Relaxed crystal structures

TlPt2S3 (P-3m1), relaxed in r2SCAN:
{"group": "P-3m1", "cell": {"a": 7.136, "c": 6.079}, "sites": [["Tl", "2d", "1/3", "2/3", 0.3736], ["Pt", "1a", 0, 0, 0], ["Pt", "3e", 0.5, 0, 0], ["S", "6i", 0.1698, 0.8302, 0.8075]]}

Cu2SiS3 (Cc), relaxed in r2SCAN:
{"group": "Cc", "cell": {"a": 6.308, "b": 11.103, "c": 6.288, "beta": 108.32}, "sites": [["Cu", "4a", 0, 0.0875, 0], ["Cu", "4a", 0, 0.2549, 0.4969], ["Si", "4a", 0.0215, 0.4152, 0.0197], ["S", "4a", 0.3716, 0.4158, 0.1168], ["S", "4a", 0.3821, 0.2387, 0.6171], ["S", "4a", 0.387, 0.0758, 0.1442]]}

Li2SnS3 (C2/c), relaxed in r2SCAN:
{"group": "C2/c", "cell": {"a": 6.42, "b": 11.128, "c": 12.447, "beta": 99.88}, "sites": [["Li", "4c", 0.25, 0.25, 0], ["Li", "4e", 0, 0.5827, 0.25], ["Li", "8f", 0.2432, 0.0852, 0.5], ["Sn", "4e", 0, 0.2501, 0.25], ["Sn", "4e", 0, 0.9165, 0.25], ["S", "8f", 0.1119, 0.0828, 0.1306], ["S", "8f", 0.1346, 0.4079, 0.1287], ["S", "8f", 0.1351, 0.2424, 0.6305]]}

K2TiS3 (C2/c), relaxed in r2SCAN:
{"group": "C2/c", "cell": {"a": 11.725, "b": 8.339, "c": 6.535, "beta": 93.58}, "sites": [["K", "8f", 0.1587, 0.1645, 0.2216], ["Ti", "4e", 0, 0.5846, 0.25], ["S", "4e", 0, 0.8495, 0.25], ["S", "8f", 0.1377, 0.4856, 0.5007]]}

Cs2TiS3 (Cmcm), relaxed in r2SCAN:
{"group": "Cmcm", "cell": {"a": 12.642, "b": 9.107, "c": 6.566}, "sites": [["Cs", "8g", 0.1558, 0.161, 0.25], ["Ti", "4c", 0, 0.5781, 0.25], ["S", "4c", 0, 0.8231, 0.25], ["S", "8e", 0.3729, 0, 0]]}

BaPt2S3 (P41212), relaxed in r2SCAN:
{"group": "P4_12_12", "cell": {"a": 6.815, "c": 12.387}, "sites": [["Ba", "4a", 0.1768, 0.1768, 0], ["Pt", "8b", 0.0062, 0.25, 0.3749], ["S", "4a", 0.7444, 0.7444, 0], ["S", "8b", 0.165, 0.256, 0.7461]]}

PtS (P42/mmc), relaxed in r2SCAN:
{"group": "P4_2/mmc", "cell": {"a": 3.495, "c": 6.112}, "sites": [["Pt", "2c", 0, 0.5, 0], ["S", "2e", 0, 0, 0.25]]}

Ba2HgS3 (Pnma), relaxed in r2SCAN:
{"group": "Pnma", "cell": {"a": 8.981, "b": 4.376, "c": 17.399}, "sites": [["Ba", "4c", 0.0778, 0.25, 0.2154], ["Ba", "4c", 0.2407, 0.25, 0.9601], ["Hg", "4c", 0.1238, 0.25, 0.633], ["S", "4c", 0.015, 0.25, 0.4036], ["S", "4c", 0.1864, 0.25, 0.7774], ["S", "4c", 0.3824, 0.25, 0.5717]]}

Tl2SnS3 (Cmcm), relaxed in r2SCAN:
{"group": "Cmcm", "cell": {"a": 3.872, "b": 23.494, "c": 7.463}, "sites": [["Tl", "4c", 0, 0.0096, 0.25], ["Tl", "4c", 0, 0.8412, 0.25], ["Sn", "4c", 0, 0.649, 0.25], ["S", "4c", 0, 0.2141, 0.25], ["S", "8f", 0, 0.412, 0.0032]]}

Li2TeS3 (P21/c), relaxed in r2SCAN:
{"group": "P2_1/c", "cell": {"a": 5.434, "b": 11.554, "c": 7.893, "beta": 91.65}, "sites": [["Li", "4e", 0.2357, 0.0862, 0.37], ["Li", "4e", 0.258, 0.7273, 0.3548], ["Te", "4e", 0.2837, 0.0874, 0.8172], ["S", "4e", 0.2294, 0.2445, 0.6238], ["S", "4e", 0.2561, 0.5718, 0.1303], ["S", "4e", 0.2826, 0.599, 0.6368]]}
